Relaxed structures from a DFT study of Ti(CH3)2Cp adsorbed on Si-terminated TiSi(210) (axes b < c < a)

They can include metastable forms and reference structures, such as a clean host or a free molecule. Learned potentials proposed many of the starting structures, and made any amorphous part.

A slab (C7H11Si32Ti33), relaxed in rev-vdW-DF2 with the first 36 atoms held:
83
Lattice="10.9641 0 0 -4.5495 8.8918 0 0 0 25" pbc="T T F"
Si -0.157 1.901 6
Si 4.657 3.206 6
Si -2.432 6.347 6
Si 2.382 7.652 6
Ti 2.087 3.151 6.142
Ti 6.984 4.295 6.142
Ti -0.188 7.597 6.142
Ti 4.709 8.741 6.142
Ti 1.447 0.019 6.636
Ti 6.344 1.162 6.636
Ti -0.828 4.465 6.636
Ti 4.069 5.608 6.636
Si 3.774 1.107 6.778
Si 8.588 2.413 6.778
Si 1.499 5.553 6.778
Si 6.313 6.859 6.778
Si 8.401 0.67 8.426
Si 2.251 1.975 8.426
Si 6.126 5.116 8.426
Si -0.024 6.421 8.426
Ti -0.319 1.92 8.568
Ti 4.578 3.064 8.568
Ti -2.594 6.366 8.568
Ti 2.303 7.51 8.568
Ti 7.73 3.234 9.062
Ti 1.663 4.377 9.062
Ti 5.455 7.68 9.062
Ti -0.612 8.823 9.062
Si 6.182 1.181 9.204
Si -0.907 4.322 9.204
Si 3.907 5.627 9.204
Si -3.182 8.768 9.204
Si -0.155 0.744 10.852
Si 3.72 3.885 10.852
Si -2.43 5.19 10.852
Si 1.445 8.331 10.852
Ti 8.231 0.68 11.042
Ti 2.174 1.822 11.024
Ti 5.949 5.156 11.018
Ti -0.101 6.268 11.029
Ti 5.322 1.998 11.48
Ti -0.74 3.15 11.501
Ti 3.051 6.46 11.498
Ti -3.025 7.585 11.498
Si 7.641 3.112 11.617
Si 1.531 4.358 11.623
Si -0.76 8.788 11.605
Si 5.351 7.579 11.684
Si 6.12 3.924 13.302
Ti 1.298 8.36 13.338
Ti -0.224 0.648 13.361
Ti -2.523 5.074 13.356
Si 1.278 2.724 13.464
Ti 3.564 3.922 13.522
Si -0.989 7.172 13.503
Si 3.893 8.406 13.543
Ti 2.888 0.802 13.717
Ti 0.631 5.28 13.744
Ti 7.813 1.964 13.849
Ti 5.574 6.301 13.943
Si 5.195 1.826 14.103
Si 2.88 6.351 14.149
Si -0.931 3.196 14.161
Si -3.218 7.652 14.153
H 2.754 3.729 15.406
Ti 5.768 3.838 15.808
H 5.267 7.021 15.822
H 8.175 1.639 15.995
C 3.612 3.608 16.134
C 5.696 6.061 16.236
C 7.47 2.302 16.538
H 3.42 2.617 16.576
H 8.678 4.167 16.796
H 6.614 6.37 16.751
H 3.362 4.376 16.891
H 5.742 0.941 16.951
H 4.94 5.804 17.003
C 6.254 1.88 17.148
C 7.804 3.58 17.07
C 5.827 2.901 18.026
C 6.788 3.949 17.98
H 6.746 4.876 18.545
H 4.923 2.888 18.629

A slab (C7H11Si32Ti33), relaxed in rev-vdW-DF2 with the first 36 atoms held:
83
Lattice="10.9641 0 0 -4.5495 8.8918 0 0 0 25" pbc="T T F"
Si -0.157 1.901 6
Si 4.657 3.206 6
Si -2.432 6.347 6
Si 2.382 7.652 6
Ti 2.087 3.151 6.142
Ti 6.984 4.295 6.142
Ti -0.188 7.597 6.142
Ti 4.709 8.741 6.142
Ti 1.447 0.019 6.636
Ti 6.344 1.162 6.636
Ti -0.828 4.465 6.636
Ti 4.069 5.608 6.636
Si 3.774 1.107 6.778
Si 8.588 2.413 6.778
Si 1.499 5.553 6.778
Si 6.313 6.859 6.778
Si 8.401 0.67 8.426
Si 2.251 1.975 8.426
Si 6.126 5.116 8.426
Si -0.024 6.421 8.426
Ti -0.319 1.92 8.568
Ti 4.578 3.064 8.568
Ti -2.594 6.366 8.568
Ti 2.303 7.51 8.568
Ti 7.73 3.234 9.062
Ti 1.663 4.377 9.062
Ti 5.455 7.68 9.062
Ti -0.612 8.823 9.062
Si 6.182 1.181 9.204
Si -0.907 4.322 9.204
Si 3.907 5.627 9.204
Si -3.182 8.768 9.204
Si -0.155 0.744 10.852
Si 3.72 3.885 10.852
Si -2.43 5.19 10.852
Si 1.445 8.331 10.852
Ti 8.228 0.687 11.033
Ti 2.161 1.835 11.016
Ti 5.955 5.136 11.028
Ti -0.091 6.261 11.035
Ti 5.321 2.022 11.486
Ti -0.74 3.134 11.491
Ti 3.048 6.433 11.495
Ti -3.013 7.605 11.507
Si 7.63 3.127 11.606
Si 5.347 7.572 11.613
Si -0.752 8.833 11.641
Si 1.518 4.346 11.659
Ti -0.202 0.589 13.345
Ti 3.607 3.892 13.339
Si -0.981 7.12 13.332
Ti -2.465 5.034 13.362
Si 1.326 2.686 13.503
Si 6.2 3.926 13.5
Si 3.906 8.326 13.481
Ti 1.265 8.335 13.55
Ti 7.857 1.885 13.734
Ti 0.615 5.251 13.841
Ti 5.579 6.334 13.751
Ti 2.952 0.763 13.927
Si 5.22 1.902 14.122
Si -0.926 3.09 14.138
Si 2.985 6.212 14.129
Si -3.192 7.559 14.18
H 2.044 8.856 15.347
H 2.495 1.564 15.756
Ti -0.714 7.544 15.799
H -2.362 4.859 16.04
C 1.344 8.249 16.004
C 2.856 0.63 16.28
H 0.321 4.617 16.342
H 2.018 7.532 16.487
C -1.725 5.509 16.64
H 5.602 0.125 16.75
C -0.309 5.407 16.769
H 1.973 0.322 16.859
H 3.608 1.027 16.983
C -2.168 6.567 17.462
H -3.195 6.917 17.542
C 0.103 6.38 17.724
H 1.115 6.528 18.085
C -1.039 7.105 18.137
H -1.052 7.931 18.845

A slab (C7H11Si32Ti33), relaxed in rev-vdW-DF2 with the first 36 atoms held:
83
Lattice="10.9641 0 0 -4.5495 8.8918 0 0 0 25" pbc="T T F"
Si -0.157 1.901 6
Si 4.657 3.206 6
Si -2.432 6.347 6
Si 2.382 7.652 6
Ti 2.087 3.151 6.142
Ti 6.984 4.295 6.142
Ti -0.188 7.597 6.142
Ti 4.709 8.741 6.142
Ti 1.447 0.019 6.636
Ti 6.344 1.162 6.636
Ti -0.828 4.465 6.636
Ti 4.069 5.608 6.636
Si 3.774 1.107 6.778
Si 8.588 2.413 6.778
Si 1.499 5.553 6.778
Si 6.313 6.859 6.778
Si 8.401 0.67 8.426
Si 2.251 1.975 8.426
Si 6.126 5.116 8.426
Si -0.024 6.421 8.426
Ti -0.319 1.92 8.568
Ti 4.578 3.064 8.568
Ti -2.594 6.366 8.568
Ti 2.303 7.51 8.568
Ti 7.73 3.234 9.062
Ti 1.663 4.377 9.062
Ti 5.455 7.68 9.062
Ti -0.612 8.823 9.062
Si 6.182 1.181 9.204
Si -0.907 4.322 9.204
Si 3.907 5.627 9.204
Si -3.182 8.768 9.204
Si -0.155 0.744 10.852
Si 3.72 3.885 10.852
Si -2.43 5.19 10.852
Si 1.445 8.331 10.852
Ti 8.227 0.688 11.034
Ti 2.161 1.835 11.015
Ti 5.954 5.137 11.028
Ti -0.091 6.261 11.036
Ti 5.321 2.021 11.486
Ti -0.741 3.135 11.492
Ti 3.048 6.433 11.495
Ti -3.014 7.605 11.506
Si 7.629 3.127 11.607
Si 5.346 7.573 11.613
Si -0.753 8.833 11.64
Si 1.518 4.346 11.657
Ti -0.205 0.592 13.345
Ti 3.606 3.893 13.339
Si -0.984 7.122 13.334
Ti -2.467 5.036 13.362
Si 1.323 2.688 13.5
Si 6.199 3.926 13.5
Si 3.903 8.328 13.483
Ti 1.261 8.334 13.553
Ti 7.857 1.887 13.735
Ti 0.615 5.252 13.833
Ti 5.577 6.335 13.751
Ti 2.949 0.767 13.924
Si 5.221 1.901 14.123
Si -0.926 3.095 14.143
Si 2.984 6.212 14.129
Si -3.195 7.562 14.18
H 2.037 8.831 15.359
H 2.499 1.585 15.745
Ti -0.742 7.552 15.805
H -2.388 4.864 16.047
C 1.324 8.233 16.012
C 2.844 0.648 16.276
H 0.287 4.642 16.401
H 1.982 7.504 16.499
C -1.766 5.524 16.652
H 5.591 0.114 16.757
H 1.953 0.354 16.849
C -0.354 5.428 16.815
H 3.595 1.04 16.982
C -2.231 6.592 17.45
H -3.26 6.94 17.504
C 0.034 6.417 17.763
H 1.038 6.576 18.142
C -1.12 7.144 18.141
H -1.15 7.98 18.836

A slab (C7H11Si32Ti33), relaxed in rev-vdW-DF2 with the first 36 atoms held:
83
Lattice="10.9641 0 0 -4.5495 8.8918 0 0 0 25" pbc="T T F"
Si -0.157 1.901 6
Si 4.657 3.206 6
Si -2.432 6.347 6
Si 2.382 7.652 6
Ti 2.087 3.151 6.142
Ti 6.984 4.295 6.142
Ti -0.188 7.597 6.142
Ti 4.709 8.741 6.142
Ti 1.447 0.019 6.636
Ti 6.344 1.162 6.636
Ti -0.828 4.465 6.636
Ti 4.069 5.608 6.636
Si 3.774 1.107 6.778
Si 8.588 2.413 6.778
Si 1.499 5.553 6.778
Si 6.313 6.859 6.778
Si 8.401 0.67 8.426
Si 2.251 1.975 8.426
Si 6.126 5.116 8.426
Si -0.024 6.421 8.426
Ti -0.319 1.92 8.568
Ti 4.578 3.064 8.568
Ti -2.594 6.366 8.568
Ti 2.303 7.51 8.568
Ti 7.73 3.234 9.062
Ti 1.663 4.377 9.062
Ti 5.455 7.68 9.062
Ti -0.612 8.823 9.062
Si 6.182 1.181 9.204
Si -0.907 4.322 9.204
Si 3.907 5.627 9.204
Si -3.182 8.768 9.204
Si -0.155 0.744 10.852
Si 3.72 3.885 10.852
Si -2.43 5.19 10.852
Si 1.445 8.331 10.852
Ti 8.232 0.706 11.025
Ti 2.165 1.827 11.029
Ti 5.964 5.12 11.041
Ti -0.11 6.275 11.025
Ti 5.324 2.006 11.501
Ti -0.75 3.152 11.486
Ti 3.061 6.454 11.489
Ti -3.009 7.576 11.49
Si 1.515 4.365 11.601
Si 5.38 7.56 11.638
Si -0.762 8.803 11.608
Si 7.631 3.122 11.697
Ti 3.58 3.945 13.343
Ti -2.498 5.108 13.345
Si 3.873 8.381 13.344
Si 1.292 2.766 13.442
Ti 1.295 8.393 13.351
Ti -0.236 0.619 13.515
Si 6.171 3.928 13.539
Si -0.956 7.184 13.501
Ti 2.909 0.826 13.742
Ti 0.638 5.275 13.739
Ti 5.544 6.367 13.863
Ti 7.852 1.834 13.982
Si -0.966 3.257 14.112
Si 2.908 6.334 14.12
Si -3.184 7.569 14.135
Si 5.164 1.865 14.158
H 0.577 1.318 15.224
Ti 4.514 8.476 15.81
H 7.44 2.359 15.932
C -0.073 0.78 15.982
H 5.291 5.391 15.996
C 7.773 1.357 16.333
H 0.691 0.265 16.578
H -0.473 1.62 16.579
C 5.015 6.282 16.588
H 6.852 0.942 16.77
H 2.777 6.09 16.763
C 3.691 6.602 17.047
H 8.432 1.665 17.165
H 6.994 7.111 17.165
C 5.915 7.12 17.291
C 3.794 7.663 17.971
C 5.167 7.994 18.114
H 2.964 8.146 18.482
H 5.573 8.79 18.733

A slab (C7H11Si32Ti33), relaxed in rev-vdW-DF2 with the first 36 atoms held:
83
Lattice="10.9641 0 0 -4.5495 8.8918 0 0 0 25" pbc="T T F"
Si -0.157 1.901 6
Si 4.657 3.206 6
Si -2.432 6.347 6
Si 2.382 7.652 6
Ti 2.087 3.151 6.142
Ti 6.984 4.295 6.142
Ti -0.188 7.597 6.142
Ti 4.709 8.741 6.142
Ti 1.447 0.019 6.636
Ti 6.344 1.162 6.636
Ti -0.828 4.465 6.636
Ti 4.069 5.608 6.636
Si 3.774 1.107 6.778
Si 8.588 2.413 6.778
Si 1.499 5.553 6.778
Si 6.313 6.859 6.778
Si 8.401 0.67 8.426
Si 2.251 1.975 8.426
Si 6.126 5.116 8.426
Si -0.024 6.421 8.426
Ti -0.319 1.92 8.568
Ti 4.578 3.064 8.568
Ti -2.594 6.366 8.568
Ti 2.303 7.51 8.568
Ti 7.73 3.234 9.062
Ti 1.663 4.377 9.062
Ti 5.455 7.68 9.062
Ti -0.612 8.823 9.062
Si 6.182 1.181 9.204
Si -0.907 4.322 9.204
Si 3.907 5.627 9.204
Si -3.182 8.768 9.204
Si -0.155 0.744 10.852
Si 3.72 3.885 10.852
Si -2.43 5.19 10.852
Si 1.445 8.331 10.852
Ti 8.235 0.689 11.032
Ti 2.16 1.836 11.024
Ti 5.956 5.132 11.027
Ti -0.1 6.265 11.046
Ti 5.327 2.005 11.513
Ti -0.734 3.141 11.518
Ti 3.047 6.444 11.485
Ti -3.008 7.6 11.481
Si 7.634 3.126 11.617
Si 5.35 7.577 11.607
Si 1.522 4.349 11.674
Si -0.761 8.833 11.653
Ti -0.221 0.61 13.343
Ti 3.617 3.872 13.352
Ti -2.476 5.039 13.384
Si -0.981 7.127 13.364
Ti 1.303 8.322 13.377
Si 1.329 2.69 13.526
Si 6.192 3.89 13.508
Si 3.904 8.338 13.501
Ti 5.566 6.308 13.717
Ti 7.877 1.882 13.751
Ti 0.627 5.274 13.875
Ti 2.941 0.734 13.98
Si 3 6.227 14.092
Si -3.232 7.566 14.098
Si 5.263 1.82 14.187
Si -0.921 3.123 14.204
H 2.095 1.248 15.801
H 1.274 5.178 15.926
Ti -1.188 7.266 15.92
H 7.904 5.205 16.135
H 1.859 7.847 16.075
C 2.803 0.511 16.284
C 0.685 5.955 16.455
H 7.012 6.696 16.494
C 1.083 7.323 16.633
C -2.991 6.18 16.661
H 3.493 1.118 16.882
H -2.435 8.875 16.985
C -0.287 5.663 17.448
H -0.796 4.71 17.567
H -2.921 5.957 17.738
C 0.34 7.854 17.707
H 0.402 8.874 18.074
C -0.506 6.835 18.208
H -1.227 6.946 19.015
